Relaxed structures from a DFT study of the reaction N-H* + SiHCl3 → N-SiHCl2* + HCl (first ligand exchange) on β-Si3N4(0001) with 6.0 NH2 and 6.0 NH per nm²

They can include metastable forms and reference structures, such as a clean host or a free molecule. Learned potentials proposed many of the starting structures, and made any amorphous part.

A slab (Cl3H46N69Si46), relaxed in r2SCAN+rVV10 with the first 60 atoms held:
164
Lattice="13.1581 0 0 -6.5791 11.3953 0 0 0 25" pbc="T T F"
H 10.907 0.976 6
H 6.859 1.361 6
H 1.971 1.461 6
H 4.328 4.775 6
H 0.28 5.159 6
H 8.55 5.26 6
H -2.251 8.573 6
H 6.859 8.958 6
H 1.971 9.058 6
H 4.546 1.866 6.36
H -0.657 2.727 6.36
H 9.269 3.005 6.359
H -2.033 5.664 6.36
H 5.922 6.525 6.36
H 2.689 6.803 6.359
H 4.546 9.463 6.36
H -0.657 10.323 6.36
H -3.89 10.602 6.359
N 8.772 0 7.197
Si 10.487 0.212 7.197
Si 7.731 1.379 7.197
Si 1.52 2.207 7.197
N -0.203 2.392 7.197
N 4.609 2.426 7.197
N 8.752 2.779 7.197
N 2.193 3.798 7.197
Si 3.908 4.011 7.197
Si 1.152 5.177 7.197
Si 8.099 6.006 7.197
N -1.97 6.225 7.197
N 6.376 6.191 7.197
N 2.173 6.577 7.197
N -4.386 7.597 7.197
Si -2.672 7.809 7.197
Si 7.731 8.975 7.197
Si 1.52 9.804 7.197
N -0.203 9.989 7.197
N 4.609 10.023 7.197
N -4.406 10.375 7.197
N 4.386 0 8.649
N 10.985 1.02 8.649
N 1.97 1.372 8.649
N 6.783 1.406 8.649
Si 5.059 1.591 8.649
Si -1.152 2.42 8.649
Si 9.251 3.586 8.649
N -2.193 3.799 8.649
N 4.406 4.818 8.649
N 0.203 5.205 8.649
N 8.549 5.171 8.649
Si -1.52 5.389 8.649
Si 5.427 6.218 8.649
Si 2.672 7.384 8.649
N 4.386 7.597 8.649
N -2.173 8.617 8.649
N 1.97 8.969 8.649
N 6.782 9.003 8.649
Si 5.059 9.188 8.649
Si -1.152 10.017 8.649
Si -3.908 11.183 8.649
N 8.772 -0.001 10.131
Si 10.493 0.201 10.103
Si 7.739 1.391 10.102
Si 1.505 2.208 10.102
N -0.219 2.392 10.094
N 4.618 2.415 10.092
N 8.76 2.792 10.094
N 2.193 3.799 10.131
Si 3.914 3.999 10.102
Si 1.159 5.189 10.103
Si 8.085 6.006 10.103
N -1.962 6.211 10.094
N 6.359 6.191 10.096
N 2.182 6.591 10.096
N -4.387 7.597 10.131
Si -2.665 7.796 10.102
Si 7.738 8.987 10.102
Si 1.506 9.805 10.102
N -0.218 9.987 10.093
N 4.617 10.008 10.096
N -4.4 10.389 10.092
N 4.386 0 11.636
N 10.99 1.003 11.557
N 1.95 1.377 11.555
N 6.796 1.421 11.555
Si 5.077 1.584 11.55
Si -1.163 2.409 11.557
Si 9.247 3.601 11.557
N -2.193 3.798 11.648
N 4.412 4.8 11.558
N 0.216 5.218 11.556
N 8.532 5.175 11.556
Si -1.504 5.385 11.556
Si 5.417 6.206 11.559
Si 2.666 7.4 11.559
N -2.167 8.598 11.555
N 1.951 8.973 11.559
N 6.795 9.017 11.558
Si 5.075 9.185 11.559
Si -1.167 10.005 11.55
Si -3.91 11.201 11.55
N 4.386 7.597 11.661
N -0.158 2.421 12.938
N 4.557 2.441 12.931
N 8.754 2.725 12.938
N -2.018 6.25 12.938
N 6.426 6.217 12.939
N 2.171 6.52 12.939
N -0.164 10.027 12.931
N 4.561 10.053 12.939
N -4.392 10.322 12.931
Si 10.475 0.232 13.023
Si 7.722 1.365 13.021
Si 1.536 2.207 13.02
Si 3.896 4.013 13.015
Si 1.141 5.157 13.022
Si 8.122 6.006 13.022
Si -2.679 7.824 13.02
Si 7.734 8.965 13.015
Si 1.527 9.813 13.015
N 8.771 0.001 13.182
N 2.193 3.797 13.182
N -4.385 7.598 13.182
H 4.14 1.808 13.613
H 9.508 2.682 13.623
H -0.496 3.097 13.623
H -2.433 5.619 13.623
H 2.912 6.488 13.636
H 6.084 6.874 13.637
H 4.163 9.428 13.636
H -3.636 10.279 13.613
H -0.504 10.704 13.613
N 10.914 1.132 14.429
N 6.721 1.293 14.427
N 2.099 1.376 14.427
N 4.374 4.873 14.442
N 0.142 5.087 14.429
N 8.682 5.177 14.429
N -2.241 8.726 14.427
N 6.751 8.949 14.442
N 2.033 8.969 14.442
H 1.793 0.423 14.56
H 11.893 1.342 14.556
H 6.048 2.034 14.56
H 8.372 4.225 14.561
H 5.372 4.999 14.555
H -0.529 5.83 14.557
H 1.644 8.041 14.555
H -1.262 8.938 14.559
H 6.142 9.75 14.554
H 4.386 7.598 14.739
H 10.5 0.786 15.285
H 7.215 1.084 15.283
H 2.032 1.908 15.283
H 3.972 4.482 15.285
H 0.649 4.9 15.284
H 8.593 5.712 15.283
H -2.667 8.401 15.283
H 7.29 8.796 15.286
H 1.895 9.512 15.286
Si 4.386 7.595 16.189
Cl 5.989 6.566 16.944
Cl 2.694 6.72 16.944
Cl 4.475 9.496 16.948

A slab (Cl3H46N69Si46), relaxed in r2SCAN+rVV10 with the first 60 atoms held:
164
Lattice="13.1581 0 0 -6.5791 11.3953 0 0 0 25" pbc="T T F"
H 10.907 0.976 6
H 6.859 1.361 6
H 1.971 1.461 6
H 4.328 4.775 6
H 0.28 5.159 6
H 8.55 5.26 6
H -2.251 8.573 6
H 6.859 8.958 6
H 1.971 9.058 6
H 4.546 1.866 6.36
H -0.657 2.727 6.36
H 9.269 3.005 6.359
H -2.033 5.664 6.36
H 5.922 6.525 6.36
H 2.689 6.803 6.359
H 4.546 9.463 6.36
H -0.657 10.323 6.36
H -3.89 10.602 6.359
N 8.772 0 7.197
Si 10.487 0.212 7.197
Si 7.731 1.379 7.197
Si 1.52 2.207 7.197
N -0.203 2.392 7.197
N 4.609 2.426 7.197
N 8.752 2.779 7.197
N 2.193 3.798 7.197
Si 3.908 4.011 7.197
Si 1.152 5.177 7.197
Si 8.099 6.006 7.197
N -1.97 6.225 7.197
N 6.376 6.191 7.197
N 2.173 6.577 7.197
N -4.386 7.597 7.197
Si -2.672 7.809 7.197
Si 7.731 8.975 7.197
Si 1.52 9.804 7.197
N -0.203 9.989 7.197
N 4.609 10.023 7.197
N -4.406 10.375 7.197
N 4.386 0 8.649
N 10.985 1.02 8.649
N 1.97 1.372 8.649
N 6.783 1.406 8.649
Si 5.059 1.591 8.649
Si -1.152 2.42 8.649
Si 9.251 3.586 8.649
N -2.193 3.799 8.649
N 4.406 4.818 8.649
N 0.203 5.205 8.649
N 8.549 5.171 8.649
Si -1.52 5.389 8.649
Si 5.427 6.218 8.649
Si 2.672 7.384 8.649
N 4.386 7.597 8.649
N -2.173 8.617 8.649
N 1.97 8.969 8.649
N 6.782 9.003 8.649
Si 5.059 9.188 8.649
Si -1.152 10.017 8.649
Si -3.908 11.183 8.649
Si 10.486 0.196 10.08
Si 7.734 1.384 10.1
Si 1.511 2.208 10.102
N -0.216 2.39 10.092
N 4.613 2.413 10.088
N 8.768 2.782 10.099
N 2.193 3.799 10.123
Si 3.914 4 10.104
Si 1.162 5.189 10.099
Si 8.083 6.006 10.105
N -1.966 6.214 10.091
N 6.357 6.19 10.098
N 2.179 6.598 10.099
N 8.768 7.597 10.129
Si -2.669 7.801 10.102
Si 7.737 8.988 10.103
Si 1.502 9.796 10.115
N -0.22 9.985 10.097
N 4.619 10.01 10.102
N -4.401 10.388 10.093
N 2.193 11.388 10.123
N 10.979 1.017 11.532
N 6.787 1.403 11.542
Si 5.069 1.585 11.548
Si -1.154 2.421 11.548
N 0.214 5.21 11.546
Si -1.501 5.39 11.545
N 4.378 0 11.638
N 1.938 1.372 11.557
Si 9.252 3.602 11.553
N -2.186 3.803 11.639
N 4.4 4.801 11.558
N 8.539 5.178 11.562
Si 5.406 6.199 11.56
Si 2.66 7.404 11.565
N -2.169 8.598 11.555
N 1.941 8.978 11.59
N 6.797 9.021 11.562
Si 5.082 9.182 11.565
Si -1.17 10.008 11.558
Si -3.918 11.199 11.556
N 4.382 7.603 11.666
Si 10.405 0.202 12.914
N 4.56 2.456 12.916
N 8.763 2.72 12.936
N 6.419 6.212 12.937
N -2.018 6.254 12.924
N 2.167 6.511 12.939
N -0.182 10.024 12.948
N -4.411 10.326 12.938
Si 7.687 1.387 13.026
Si 1.537 2.198 13.03
N -0.178 2.399 12.96
Si 3.889 4.021 13.038
Si 1.132 5.148 13.017
Si 8.11 6.02 13.018
Si -2.674 7.829 13.026
Si 7.73 8.96 13.029
N 4.569 10.075 12.956
N 8.741 0.014 13.136
Si 1.503 9.814 13.069
N 2.179 3.791 13.163
N -4.375 7.596 13.168
H 4.214 1.828 13.638
H -0.454 3.158 13.592
H 2.908 6.469 13.638
H 6.083 6.895 13.617
H -3.668 10.311 13.635
H -2.275 5.616 13.668
H 4.193 9.445 13.664
H -0.551 10.663 13.65
H 8.853 3.308 13.762
H 1.791 7.945 14.25
N 10.963 1.094 14.424
H 11.981 1.203 14.439
N 2.088 1.385 14.439
N 6.722 1.351 14.429
H 10.558 2.032 14.405
N 0.099 5.05 14.402
N -2.24 8.702 14.443
N 6.752 8.852 14.428
N 4.355 4.813 14.468
N 8.556 5.152 14.466
N 1.953 8.929 14.479
H 1.798 0.441 14.639
H 6.051 2.082 14.608
H 5.267 5.221 14.579
H -0.46 5.877 14.564
H -1.267 8.881 14.641
H 6.043 9.523 14.667
H 7.815 4.601 14.885
H 0.652 4.897 15.239
H 3.705 5.109 15.182
H 8.963 5.729 15.19
H 10.564 0.617 15.258
H 7.176 1.003 15.266
H 2.179 1.947 15.273
H 7.151 8.434 15.254
H -2.752 8.472 15.282
Si 2.311 8.987 16.163
Cl 2.247 6.712 16.389
Cl 2.309 11.313 16.412
Cl 4.357 9.009 16.645
H 1.305 9.039 17.226

A slab (Cl3H46N69Si46), relaxed in r2SCAN+rVV10 with the first 60 atoms held:
164
Lattice="13.1581 0 0 -6.5791 11.3953 0 0 0 25" pbc="T T F"
H 10.907 0.976 6
H 6.859 1.361 6
H 1.971 1.461 6
H 4.328 4.775 6
H 0.28 5.159 6
H 8.55 5.26 6
H -2.251 8.573 6
H 6.859 8.958 6
H 1.971 9.058 6
H 4.546 1.866 6.36
H -0.657 2.727 6.36
H 9.269 3.005 6.359
H -2.033 5.664 6.36
H 5.922 6.525 6.36
H 2.689 6.803 6.359
H 4.546 9.463 6.36
H -0.657 10.323 6.36
H -3.89 10.602 6.359
N 8.772 0 7.197
Si 10.487 0.212 7.197
Si 7.731 1.379 7.197
Si 1.52 2.207 7.197
N -0.203 2.392 7.197
N 4.609 2.426 7.197
N 8.752 2.779 7.197
N 2.193 3.798 7.197
Si 3.908 4.011 7.197
Si 1.152 5.177 7.197
Si 8.099 6.006 7.197
N -1.97 6.225 7.197
N 6.376 6.191 7.197
N 2.173 6.577 7.197
N -4.386 7.597 7.197
Si -2.672 7.809 7.197
Si 7.731 8.975 7.197
Si 1.52 9.804 7.197
N -0.203 9.989 7.197
N 4.609 10.023 7.197
N -4.406 10.375 7.197
N 4.386 0 8.649
N 10.985 1.02 8.649
N 1.97 1.372 8.649
N 6.783 1.406 8.649
Si 5.059 1.591 8.649
Si -1.152 2.42 8.649
Si 9.251 3.586 8.649
N -2.193 3.799 8.649
N 4.406 4.818 8.649
N 0.203 5.205 8.649
N 8.549 5.171 8.649
Si -1.52 5.389 8.649
Si 5.427 6.218 8.649
Si 2.672 7.384 8.649
N 4.386 7.597 8.649
N -2.173 8.617 8.649
N 1.97 8.969 8.649
N 6.782 9.003 8.649
Si 5.059 9.188 8.649
Si -1.152 10.017 8.649
Si -3.908 11.183 8.649
Si 10.485 0.196 10.077
Si 7.733 1.384 10.101
Si 1.513 2.208 10.103
N -0.215 2.392 10.09
N 4.612 2.411 10.09
N 8.766 2.783 10.1
N 2.194 3.799 10.124
Si 3.915 3.999 10.104
Si 1.162 5.188 10.099
Si 8.084 6.007 10.105
N -1.967 6.215 10.09
N 6.357 6.191 10.099
N 2.18 6.595 10.096
N 8.767 7.598 10.13
Si -2.67 7.802 10.104
Si 7.736 8.989 10.104
Si 1.501 9.797 10.113
N -0.221 9.984 10.1
N 4.618 10.011 10.101
N -4.401 10.389 10.095
N 2.193 11.389 10.121
N 10.981 1.022 11.525
N 6.786 1.4 11.542
Si 5.069 1.582 11.55
Si -1.153 2.425 11.544
N 0.213 5.212 11.545
Si -1.503 5.392 11.545
N 1.94 1.37 11.557
Si 9.25 3.603 11.554
N -2.187 3.805 11.638
N 4.402 4.8 11.558
N 8.537 5.18 11.564
Si 5.407 6.199 11.561
Si 2.663 7.402 11.56
N -2.172 8.598 11.559
N 1.946 8.977 11.583
N 6.794 9.023 11.563
Si 5.079 9.185 11.564
Si -1.167 10.004 11.566
Si -3.916 11.197 11.56
N -2.2 11.391 11.646
N 4.384 7.604 11.665
Si 10.405 0.21 12.907
N 4.565 2.456 12.919
N 8.757 2.723 12.937
N 6.418 6.213 12.94
N -2.023 6.256 12.923
N 2.175 6.505 12.933
N -4.414 10.326 12.945
Si 7.686 1.385 13.028
Si 1.539 2.199 13.029
N -0.175 2.406 12.954
Si 3.891 4.019 13.037
Si 1.131 5.148 13.015
Si 8.109 6.022 13.021
Si -2.676 7.832 13.032
Si 7.724 8.96 13.03
N -0.175 10.008 12.957
N 4.567 10.08 12.956
N 8.742 0.016 13.125
Si 1.514 9.811 13.062
N 2.18 3.791 13.162
N -4.381 7.6 13.173
H 4.221 1.829 13.643
H -0.45 3.167 13.584
H 2.929 6.44 13.616
H 6.083 6.896 13.619
H 4.133 9.45 13.632
H -3.663 10.297 13.633
H -2.252 5.62 13.677
H -0.545 10.638 13.668
H 8.827 3.322 13.758
H 1.9 7.939 14.194
N 10.957 1.129 14.397
N 6.733 1.335 14.438
H 11.973 1.257 14.404
N 2.087 1.386 14.438
H 10.534 2.059 14.357
N 0.094 5.052 14.396
N 2.047 8.923 14.442
N 6.722 8.858 14.429
N 4.351 4.823 14.463
N 8.551 5.151 14.469
N -2.253 8.703 14.451
H 1.815 0.435 14.627
H 6.061 2.059 14.635
H 5.263 5.226 14.58
H -0.447 5.89 14.567
H 6.048 9.582 14.621
H -1.285 8.874 14.681
H 7.801 4.628 14.905
H 10.56 0.657 15.239
H 0.647 4.891 15.233
H 3.702 5.092 15.188
H 8.996 5.714 15.181
H 7.199 0.983 15.269
H 2.174 1.941 15.277
H -2.775 8.47 15.283
H 7.175 8.544 15.275
Si 2.143 8.96 16.162
Cl 2.195 6.692 16.378
Cl 2.419 11.309 16.407
H 3.407 8.959 16.902
Cl 0.301 9.112 17.125

A slab (Cl3H46N69Si46), relaxed in r2SCAN+rVV10 with the first 60 atoms held:
164
Lattice="13.1581 0 0 -6.5791 11.3953 0 0 0 25" pbc="T T F"
H 10.907 0.976 6
H 6.859 1.361 6
H 1.971 1.461 6
H 4.328 4.775 6
H 0.28 5.159 6
H 8.55 5.26 6
H -2.251 8.573 6
H 6.859 8.958 6
H 1.971 9.058 6
H 4.546 1.866 6.36
H -0.657 2.727 6.36
H 9.268 3.005 6.359
H -2.033 5.664 6.36
H 5.922 6.525 6.36
H 2.69 6.803 6.359
H 4.546 9.463 6.36
H -0.657 10.323 6.36
H -3.89 10.602 6.359
N 8.772 0 7.197
Si 10.487 0.212 7.197
Si 7.731 1.378 7.197
Si 1.52 2.207 7.197
N -0.203 2.392 7.197
N 4.609 2.426 7.197
N 8.752 2.779 7.197
N 2.193 3.798 7.197
Si 3.908 4.011 7.197
Si 1.152 5.177 7.197
Si 8.099 6.006 7.197
N -1.97 6.225 7.197
N 6.376 6.19 7.197
N 2.173 6.577 7.197
N -4.386 7.597 7.197
Si -2.672 7.809 7.197
Si 7.731 8.975 7.197
Si 1.52 9.804 7.197
N -0.203 9.989 7.197
N 4.609 10.023 7.197
N -4.406 10.375 7.197
N 4.386 0 8.649
N 10.985 1.02 8.649
N 1.97 1.372 8.649
N 6.782 1.406 8.649
Si 5.059 1.591 8.649
Si -1.152 2.42 8.649
Si 9.251 3.586 8.649
N -2.193 3.798 8.649
N 4.406 4.818 8.649
N 0.203 5.205 8.649
N 8.549 5.171 8.649
Si -1.52 5.39 8.649
Si 5.427 6.218 8.649
Si 2.672 7.384 8.649
N 4.386 7.597 8.649
N -2.173 8.617 8.649
N 1.97 8.969 8.649
N 6.782 9.003 8.649
Si 5.059 9.188 8.649
Si -1.152 10.017 8.649
Si -3.908 11.183 8.649
N 8.772 0 10.131
Si 10.493 0.201 10.103
Si 7.739 1.391 10.102
Si 1.505 2.208 10.102
N -0.219 2.392 10.095
N 4.618 2.415 10.093
N 8.76 2.792 10.095
N 2.193 3.799 10.131
Si 3.914 3.999 10.102
Si 1.158 5.189 10.103
Si 8.085 6.006 10.103
N -1.962 6.211 10.095
N 6.359 6.191 10.097
N 2.182 6.591 10.097
N -4.387 7.597 10.131
Si -2.665 7.797 10.102
Si 7.738 8.987 10.102
Si 1.506 9.805 10.102
N -0.218 9.987 10.093
N 4.617 10.009 10.097
N -4.401 10.389 10.093
N 4.386 0 11.637
N 10.989 1.003 11.557
N 1.951 1.377 11.555
N 6.796 1.421 11.555
Si 5.077 1.584 11.551
Si -1.163 2.409 11.557
Si 9.246 3.601 11.557
N -2.193 3.799 11.649
N 4.411 4.8 11.559
N 0.215 5.217 11.557
N 8.532 5.175 11.557
Si -1.505 5.385 11.557
Si 5.417 6.206 11.56
Si 2.666 7.4 11.56
N -2.168 8.598 11.555
N 1.952 8.973 11.559
N 6.795 9.017 11.559
Si 5.075 9.185 11.56
Si -1.167 10.005 11.551
Si -3.91 11.202 11.551
N 4.386 7.597 11.662
N -0.158 2.42 12.938
N 4.557 2.442 12.931
N 8.753 2.725 12.938
N 6.426 6.215 12.94
N -2.017 6.251 12.938
N 2.17 6.521 12.94
N -0.164 10.026 12.931
N 4.562 10.054 12.94
N -4.394 10.323 12.931
Si 10.475 0.232 13.023
Si 7.722 1.365 13.021
Si 1.536 2.207 13.021
Si 3.896 4.014 13.015
Si 1.14 5.157 13.022
Si 8.122 6.006 13.023
Si -2.679 7.824 13.021
Si 7.734 8.964 13.015
Si 1.528 9.812 13.015
N 8.771 0.001 13.182
N 2.193 3.797 13.182
N -4.385 7.598 13.182
H 4.143 1.809 13.614
H 9.505 2.685 13.625
H -0.497 3.094 13.624
H -2.43 5.619 13.624
H 2.908 6.491 13.639
H 6.082 6.87 13.638
H 4.168 9.429 13.639
H -3.638 10.28 13.615
H -0.505 10.701 13.615
N 10.913 1.131 14.431
N 6.722 1.292 14.428
N 2.099 1.377 14.428
N 4.373 4.873 14.443
N 0.143 5.086 14.43
N 8.682 5.178 14.431
N -2.242 8.726 14.428
N 6.752 8.948 14.444
N 2.033 8.971 14.444
H 1.791 0.425 14.564
H 11.892 1.339 14.562
H 6.051 2.034 14.564
H 8.369 4.228 14.567
H 5.371 4.995 14.56
H -0.526 5.831 14.564
H 1.639 8.046 14.562
H -1.264 8.935 14.565
H 6.148 9.751 14.562
H 4.386 7.598 14.739
H 10.495 0.787 15.284
H 7.216 1.079 15.283
H 2.035 1.911 15.283
H 3.967 4.483 15.285
H 0.65 4.893 15.283
H 8.599 5.716 15.283
H -2.674 8.404 15.283
H 7.292 8.787 15.285
H 1.902 9.518 15.285
Si 4.385 7.594 16.189
Cl 5.988 6.565 16.944
Cl 2.693 6.719 16.944
Cl 4.474 9.494 16.949

A slab (Cl2H45N69Si46), relaxed in r2SCAN+rVV10 with the first 60 atoms held:
162
Lattice="13.1581 0 0 -6.5791 11.3953 0 0 0 25" pbc="T T F"
H 10.907 0.976 6
H 6.859 1.361 6
H 1.971 1.461 6
H 4.328 4.775 6
H 0.28 5.159 6
H 8.55 5.26 6
H -2.251 8.573 6
H 6.859 8.958 6
H 1.971 9.058 6
H 4.546 1.866 6.36
H -0.657 2.727 6.36
H 9.269 3.005 6.359
H -2.033 5.664 6.36
H 5.922 6.525 6.36
H 2.689 6.803 6.359
H 4.546 9.463 6.36
H -0.657 10.323 6.36
H -3.89 10.602 6.359
N 8.772 0 7.197
Si 10.487 0.212 7.197
Si 7.731 1.379 7.197
Si 1.52 2.207 7.197
N -0.203 2.392 7.197
N 4.609 2.426 7.197
N 8.752 2.779 7.197
N 2.193 3.798 7.197
Si 3.908 4.011 7.197
Si 1.152 5.177 7.197
Si 8.099 6.006 7.197
N -1.97 6.225 7.197
N 6.376 6.191 7.197
N 2.173 6.577 7.197
N -4.386 7.597 7.197
Si -2.672 7.809 7.197
Si 7.731 8.975 7.197
Si 1.52 9.804 7.197
N -0.203 9.989 7.197
N 4.609 10.023 7.197
N -4.406 10.375 7.197
N 4.386 0 8.649
N 10.985 1.02 8.649
N 1.97 1.372 8.649
N 6.783 1.406 8.649
Si 5.059 1.591 8.649
Si -1.152 2.42 8.649
Si 9.251 3.586 8.649
N -2.193 3.799 8.649
N 4.406 4.818 8.649
N 0.203 5.205 8.649
N 8.549 5.171 8.649
Si -1.52 5.389 8.649
Si 5.427 6.218 8.649
Si 2.672 7.384 8.649
N 4.386 7.597 8.649
N -2.173 8.617 8.649
N 1.97 8.969 8.649
N 6.782 9.003 8.649
Si 5.059 9.188 8.649
Si -1.152 10.017 8.649
Si -3.908 11.183 8.649
Si 10.493 0.201 10.104
Si 7.738 1.391 10.104
Si 1.505 2.208 10.102
N -0.22 2.391 10.095
N 4.619 2.414 10.094
N 8.761 2.791 10.094
N 2.193 3.799 10.131
Si 3.914 3.999 10.101
Si 1.158 5.188 10.102
Si 8.087 6.006 10.102
N -1.961 6.212 10.094
N 6.361 6.19 10.093
N 2.182 6.59 10.094
N -4.385 7.597 10.129
Si -2.665 7.797 10.102
Si 7.739 8.987 10.102
Si 1.504 9.803 10.101
N -0.219 9.989 10.093
N 4.616 10.009 10.096
N -4.4 10.39 10.094
N 2.192 11.393 10.136
N 4.382 0.004 11.642
N 10.988 1.002 11.559
N 1.95 1.378 11.556
N 6.797 1.422 11.559
Si 5.076 1.587 11.556
Si -1.164 2.409 11.557
Si 9.248 3.602 11.556
N -2.192 3.8 11.646
N 4.412 4.801 11.555
N 0.217 5.226 11.558
N 8.532 5.174 11.556
Si -1.505 5.387 11.556
Si 5.421 6.204 11.556
Si 2.675 7.397 11.551
N 4.391 7.597 11.649
N -2.168 8.601 11.555
N 1.946 8.967 11.56
N 6.797 9.017 11.557
Si 5.079 9.184 11.556
Si -1.171 10.01 11.551
Si -3.916 11.201 11.555
N -0.156 2.428 12.936
N 4.563 2.45 12.938
N 8.758 2.723 12.937
N 6.425 6.218 12.937
N -2.017 6.253 12.936
N 2.2 6.513 12.944
N -0.163 10.04 12.927
N 4.559 10.053 12.934
N -4.406 10.324 12.937
Si 10.479 0.233 13.029
Si 7.721 1.37 13.027
Si 1.537 2.21 13.021
Si 3.9 4.02 13.018
Si 1.144 5.158 13.021
Si 8.121 6.007 13.021
Si -2.68 7.826 13.022
Si 7.725 8.961 13.022
Si 1.524 9.823 13.005
N 8.771 0 13.203
N 2.196 3.8 13.179
N -4.385 7.598 13.182
H 4.147 1.818 13.622
H 9.511 2.683 13.624
H -0.498 3.101 13.622
H -2.424 5.621 13.625
H 3.002 6.379 13.567
H 6.085 6.897 13.617
H -3.652 10.285 13.623
H -0.509 10.709 13.614
H 4.254 9.421 13.668
H 1.875 7.89 14.198
N 10.922 1.138 14.427
N 6.719 1.306 14.429
N 2.099 1.381 14.427
N 4.332 4.938 14.417
N 0.147 5.105 14.428
N 8.682 5.177 14.426
N -2.234 8.728 14.425
N 1.953 8.894 14.407
N 6.727 8.887 14.428
H 11.904 1.35 14.54
H 1.786 0.431 14.566
H 6.051 2.05 14.563
H 8.372 4.227 14.57
H 5.308 5.151 14.56
H -0.511 5.862 14.553
H -1.251 8.917 14.563
H 6.092 9.647 14.618
H 10.529 0.788 15.291
H 7.202 1.078 15.287
H 2.041 1.916 15.282
H 3.882 4.652 15.275
H 0.655 4.932 15.285
H 8.647 5.713 15.282
H -2.666 8.413 15.283
H 7.2 8.594 15.271
Si 2.042 9.335 16.016
H 1.333 10.583 16.343
Cl 3.979 9.632 16.685
Cl 1.268 7.827 17.181

A slab (Cl2H45N69Si46), relaxed in r2SCAN+rVV10 with the first 60 atoms held:
162
Lattice="13.1581 0 0 -6.5791 11.3953 0 0 0 25" pbc="T T F"
H 10.907 0.976 6
H 6.859 1.361 6
H 1.971 1.461 6
H 4.328 4.775 6
H 0.28 5.159 6
H 8.55 5.26 6
H -2.251 8.573 6
H 6.859 8.958 6
H 1.971 9.058 6
H 4.546 1.866 6.36
H -0.657 2.727 6.36
H 9.269 3.005 6.359
H -2.033 5.664 6.36
H 5.922 6.525 6.36
H 2.689 6.803 6.359
H 4.546 9.463 6.36
H -0.657 10.323 6.36
H -3.89 10.602 6.359
N 8.772 0 7.197
Si 10.487 0.212 7.197
Si 7.731 1.379 7.197
Si 1.52 2.207 7.197
N -0.203 2.392 7.197
N 4.609 2.426 7.197
N 8.752 2.779 7.197
N 2.193 3.798 7.197
Si 3.908 4.011 7.197
Si 1.152 5.177 7.197
Si 8.099 6.006 7.197
N -1.97 6.225 7.197
N 6.376 6.191 7.197
N 2.173 6.577 7.197
N -4.386 7.597 7.197
Si -2.672 7.809 7.197
Si 7.731 8.975 7.197
Si 1.52 9.804 7.197
N -0.203 9.989 7.197
N 4.609 10.023 7.197
N -4.406 10.375 7.197
N 4.386 0 8.649
N 10.985 1.02 8.649
N 1.97 1.372 8.649
N 6.783 1.406 8.649
Si 5.059 1.591 8.649
Si -1.152 2.42 8.649
Si 9.251 3.586 8.649
N -2.193 3.799 8.649
N 4.406 4.818 8.649
N 0.203 5.205 8.649
N 8.549 5.171 8.649
Si -1.52 5.389 8.649
Si 5.427 6.218 8.649
Si 2.672 7.384 8.649
N 4.386 7.597 8.649
N -2.173 8.617 8.649
N 1.97 8.969 8.649
N 6.782 9.003 8.649
Si 5.059 9.188 8.649
Si -1.152 10.017 8.649
Si -3.908 11.183 8.649
Si 10.493 0.201 10.103
Si 7.738 1.391 10.104
Si 1.505 2.208 10.102
N -0.22 2.391 10.095
N 4.619 2.414 10.095
N 8.761 2.792 10.094
N 2.193 3.798 10.13
Si 3.914 3.998 10.101
Si 1.158 5.188 10.102
Si 8.086 6.007 10.102
N -1.961 6.212 10.094
N 6.361 6.19 10.094
N 2.182 6.59 10.094
N -4.386 7.597 10.13
Si -2.665 7.797 10.103
Si 7.739 8.988 10.102
Si 1.504 9.804 10.099
N -0.22 9.988 10.095
N 4.616 10.01 10.095
N -4.399 10.39 10.095
N 2.192 11.393 10.135
N 4.384 0.002 11.646
N 10.986 1.002 11.559
N 1.951 1.378 11.556
N 6.798 1.419 11.559
Si 5.078 1.587 11.557
Si -1.164 2.409 11.558
Si 9.246 3.602 11.556
N -2.193 3.799 11.649
N 4.41 4.802 11.555
N 0.216 5.224 11.557
N 8.532 5.176 11.556
Si -1.506 5.387 11.558
Si 5.42 6.204 11.556
Si 2.675 7.397 11.55
N 4.39 7.598 11.65
N -2.169 8.6 11.557
N 1.948 8.969 11.556
N 6.797 9.016 11.556
Si 5.079 9.186 11.554
Si -1.169 10.007 11.554
Si -3.914 11.201 11.557
N -0.155 2.422 12.937
N 4.566 2.454 12.936
N 8.752 2.725 12.936
N 6.425 6.217 12.936
N -2.017 6.254 12.937
N 2.197 6.511 12.941
N -0.161 10.027 12.934
N 4.561 10.056 12.932
N -4.408 10.325 12.938
Si 10.476 0.235 13.028
Si 7.716 1.37 13.033
Si 1.539 2.208 13.022
Si 3.901 4.022 13.019
Si 1.143 5.155 13.02
Si 8.12 6.007 13.022
Si -2.68 7.828 13.025
Si 7.725 8.961 13.021
Si 1.527 9.822 13.003
N 8.77 0 13.207
N 2.195 3.799 13.18
N -4.386 7.598 13.184
H 4.165 1.821 13.627
H 9.498 2.698 13.629
H -0.499 3.09 13.626
H -2.423 5.622 13.626
H 2.995 6.386 13.57
H 6.079 6.886 13.623
H 4.232 9.416 13.648
H -3.655 10.286 13.624
H -0.509 10.691 13.625
H 1.851 7.882 14.179
N 10.919 1.135 14.429
N 6.72 1.307 14.43
N 2.1 1.383 14.43
N 4.33 4.939 14.416
N 0.148 5.106 14.429
N 8.678 5.177 14.429
N -2.246 8.729 14.43
N 1.99 8.881 14.388
N 6.723 8.898 14.431
H 1.789 0.435 14.581
H 11.895 1.346 14.576
H 6.057 2.047 14.601
H 8.356 4.233 14.584
H 5.304 5.149 14.578
H -0.514 5.859 14.553
H -1.272 8.938 14.599
H 6.111 9.682 14.605
H 10.458 0.862 15.284
H 7.134 0.956 15.28
H 2.065 1.926 15.281
H 3.851 4.693 15.27
H 0.655 4.927 15.286
H 8.651 5.721 15.28
H -2.706 8.439 15.281
H 7.214 8.632 15.274
Si 2.181 9.279 15.999
H 3.23 10.281 16.259
Cl 0.475 10.055 16.879
Cl 2.667 7.572 17.034
